Relaxed structures: In(101) on Al-ended LiAlO2(101) (γ-LiAlO2 structure)

The metal film is strained to fit the substrate, and the learned potential PET-MAD placed it. DFT then relaxed the substrate's upper half and the film's two nearest planes, with the rest of the film rigid.

The substrate's slab alone (24 Al, 24 Li and 48 O atoms), relaxed in r2SCAN+rVV10:
96
Lattice="8.0807 -5.1427 0 8.0807 5.1427 0 0 0 33.2158" pbc="T T F"
Li 9.584 -2.562 5.5
Li 9.584 2.581 5.5
O 8.495 -3.87 6.081
O 8.495 1.273 6.081
Li 8.352 -0.589 6.254
Li 8.352 4.554 6.254
O 2.056 -1.148 6.477
O 10.137 -1.148 6.477
Li 2.047 0.66 6.793
Li 10.128 0.66 6.793
Li 5.678 -0.898 7.146
Li 13.758 -0.898 7.146
O 5.776 1.044 7.212
O 13.856 1.044 7.212
Al 7.399 -3.447 7.369
Al 7.399 1.695 7.369
O 7.33 -1.665 7.586
O 7.33 3.477 7.586
Al 2.741 -1.69 7.975
Al 10.822 -1.69 7.975
O 3.009 1.705 7.983
O 11.09 1.705 7.983
O 4.24 -0.852 8.418
O 12.321 -0.852 8.418
Al 4.511 0.915 8.41
Al 12.592 0.915 8.41
O 8.052 -4.273 8.824
O 8.052 0.87 8.824
Al 8.032 -0.891 9.026
Al 8.032 4.252 9.026
O 9.645 -1.52 9.306
O 9.645 3.623 9.306
Li 9.677 -3.51 9.478
Li 9.677 1.633 9.478
Li 5.18 -1.602 9.969
Li 13.261 -1.602 9.969
O 5.033 1.492 9.987
O 13.114 1.492 9.987
Li 6.842 -4.16 10.406
O 6.989 -1.081 10.438
Li 6.842 0.983 10.406
O 6.989 4.062 10.438
Li 2.348 -0.959 10.96
Li 10.429 -0.959 10.96
O 2.381 1.067 11.124
O 10.461 1.067 11.124
Al 4.003 1.671 11.402
Al 12.084 1.671 11.402
O 3.991 -1.72 11.628
O 12.072 -1.72 11.627
O 7.773 -3.423 11.932
O 7.774 1.721 11.932
Al 7.568 -1.668 11.979
Al 7.568 3.476 11.979
Al 9.249 -4.247 12.401
O 9.052 -0.86 12.438
Al 9.249 0.896 12.403
O 9.053 4.283 12.438
O 4.701 0.849 12.793
O 12.782 0.85 12.792
Al 4.705 -0.908 13.013
Al 12.786 -0.908 13.012
O 6.342 -1.498 13.234
O 6.343 3.647 13.233
Li 6.37 -3.511 13.311
Li 6.366 1.636 13.31
Li 10.038 -1.654 13.902
Li 10.036 3.489 13.904
O 9.812 -3.656 13.958
O 9.81 1.483 13.963
Li 3.496 0.974 14.428
Li 11.579 0.974 14.425
O 3.712 -1.072 14.468
O 11.794 -1.072 14.466
Li 7.182 -1.117 14.924
Li 7.18 4.028 14.928
O 7.164 -3.979 14.968
O 7.158 1.178 14.965
Al 8.789 -3.451 15.397
Al 8.783 1.694 15.4
O 8.849 -1.701 15.573
O 8.85 3.443 15.576
O 4.496 1.726 15.885
O 12.58 1.727 15.88
Al 5.862 0.768 15.992
Al 13.943 0.763 15.991
Al 4.281 -1.693 16.066
Al 12.36 -1.693 16.065
O 5.835 -0.891 16.305
O 13.918 -0.897 16.303
Al 1.645 -0.751 16.729
Al 9.72 -0.75 16.727
O 9.204 -4.305 16.817
O 9.172 0.833 16.827
O 3.112 -1.325 17.26
O 11.192 -1.31 17.255

The strained film alone (36 In atoms), relaxed in r2SCAN+rVV10:
36
Lattice="8.0807 -5.1427 0 8.0807 5.1427 0 0 0 33.2158" pbc="T T F"
In 0.362 0.075 19.345
In 6.039 0.342 19.263
In 3.017 1.84 19.308
In 8.746 2.091 19.307
In 5.748 3.51 19.267
In 6.248 -2.834 19.409
In 3.34 -1.325 19.379
In 8.921 -1.078 19.535
In 11.631 0.611 19.459
In 4.86 1.477 21.997
In 2.171 -0.306 22.104
In 7.564 3.166 22.053
In 7.34 -3.937 22.173
In 4.354 -2.488 22.202
In 10.027 -2.297 22.223
In 7.009 -0.708 22.221
In 12.729 -0.55 22.186
In 9.735 0.937 22.235
In 8.102 -3.182 24.974
In 5.408 -1.468 24.974
In 10.795 -1.468 24.974
In 2.714 0.247 24.974
In 8.102 0.247 24.974
In 13.489 0.247 24.974
In 5.408 1.961 24.974
In 10.795 1.961 24.974
In 8.102 3.675 24.974
In 6.219 -3.348 27.674
In 3.525 -1.634 27.674
In 8.912 -1.634 27.674
In 0.832 0.08 27.674
In 6.219 0.08 27.674
In 11.606 0.08 27.674
In 3.525 1.794 27.674
In 8.912 1.794 27.674
In 6.219 3.509 27.674

The substrate's slab alone (24 Al, 24 Li and 48 O atoms), relaxed in r2SCAN+rVV10:
96
Lattice="8.0807 -5.1427 0 8.0807 5.1427 0 0 0 33.2158" pbc="T T F"
Li 9.584 -2.562 5.5
Li 9.584 2.581 5.5
O 8.495 -3.87 6.081
O 8.495 1.273 6.081
Li 8.352 -0.589 6.254
Li 8.352 4.554 6.254
O 2.056 -1.148 6.477
O 10.137 -1.148 6.477
Li 2.047 0.66 6.793
Li 10.128 0.66 6.793
Li 5.678 -0.898 7.146
Li 13.758 -0.898 7.146
O 5.776 1.044 7.212
O 13.856 1.044 7.212
Al 7.399 -3.447 7.369
Al 7.399 1.695 7.369
O 7.33 -1.665 7.586
O 7.33 3.477 7.586
Al 2.741 -1.69 7.975
Al 10.822 -1.69 7.975
O 3.009 1.705 7.983
O 11.09 1.705 7.983
O 4.24 -0.852 8.418
O 12.321 -0.852 8.418
Al 4.511 0.915 8.41
Al 12.592 0.915 8.41
O 8.052 -4.273 8.824
O 8.052 0.87 8.824
Al 8.032 -0.891 9.026
Al 8.032 4.252 9.026
O 9.645 -1.52 9.306
O 9.645 3.623 9.306
Li 9.677 -3.51 9.478
Li 9.677 1.633 9.478
Li 5.18 -1.602 9.969
Li 13.261 -1.602 9.969
O 5.033 1.492 9.987
O 13.114 1.492 9.987
Li 6.842 -4.16 10.406
O 6.989 -1.081 10.438
Li 6.842 0.983 10.406
O 6.989 4.062 10.438
Li 2.348 -0.959 10.96
Li 10.429 -0.959 10.96
O 2.381 1.067 11.124
O 10.461 1.067 11.124
Al 4.003 1.671 11.403
Al 12.084 1.671 11.403
O 3.99 -1.72 11.62
O 12.071 -1.72 11.62
O 7.775 -3.423 11.936
O 7.775 1.719 11.936
Al 7.569 -1.664 11.98
Al 7.569 3.478 11.98
Al 9.25 -4.252 12.404
O 9.059 -0.864 12.426
Al 9.25 0.891 12.404
O 9.059 4.278 12.426
O 4.697 0.849 12.796
O 12.777 0.849 12.796
Al 4.698 -0.912 13.009
Al 12.779 -0.912 13.009
O 6.336 -1.492 13.225
O 6.336 3.651 13.225
Li 6.371 -3.526 13.283
Li 6.371 1.617 13.283
Li 10.017 -1.641 13.914
Li 10.017 3.502 13.914
O 9.802 -3.681 13.975
O 9.802 1.462 13.975
Li 3.493 0.965 14.426
Li 11.574 0.965 14.426
O 3.704 -1.086 14.459
O 11.785 -1.086 14.459
O 7.117 -3.696 15.026
Li 7.043 -1.596 15.017
O 7.117 1.446 15.026
Li 7.043 3.546 15.017
Al 8.811 -3.441 15.426
Al 8.811 1.701 15.426
O 8.882 -1.691 15.581
O 8.882 3.452 15.581
O 4.474 1.711 15.896
O 12.554 1.711 15.896
Al 5.866 0.767 15.96
Al 13.947 0.767 15.96
Al 4.266 -1.702 16.06
Al 12.346 -1.702 16.06
O 5.83 -0.893 16.265
O 13.911 -0.893 16.265
Al 1.643 -0.741 16.747
Al 9.724 -0.741 16.747
O 9.147 -4.313 16.854
O 9.147 0.83 16.854
O 3.125 -1.293 17.268
O 11.205 -1.293 17.268

The strained film alone (36 In atoms), relaxed in r2SCAN+rVV10:
36
Lattice="8.0807 -5.1427 0 8.0807 5.1427 0 0 0 33.2158" pbc="T T F"
In 8.049 -4.824 19.453
In 5.356 -3.11 19.453
In 10.743 -3.11 19.453
In 2.662 -1.395 19.453
In 8.049 -1.396 19.453
In 13.436 -1.396 19.453
In 5.356 0.319 19.453
In 10.743 0.319 19.453
In 8.049 2.033 19.453
In 8.833 -3.171 22.218
In 6.139 -1.457 22.218
In 11.527 -1.457 22.218
In 3.446 0.257 22.218
In 8.833 0.257 22.218
In 14.22 0.257 22.218
In 6.139 1.972 22.218
In 11.527 1.972 22.218
In 8.833 3.686 22.218
In 7.054 -3.349 24.941
In 4.36 -1.634 24.941
In 9.747 -1.635 24.941
In 1.667 0.08 24.941
In 7.054 0.08 24.941
In 12.441 0.08 24.941
In 4.36 1.794 24.941
In 9.747 1.794 24.941
In 7.054 3.508 24.941
In 10.558 -3.515 27.64
In 7.864 -1.801 27.64
In 13.252 -1.801 27.64
In 5.171 -0.087 27.64
In 10.558 -0.087 27.64
In 15.945 -0.087 27.64
In 7.864 1.627 27.64
In 13.252 1.627 27.64
In 10.558 3.342 27.64
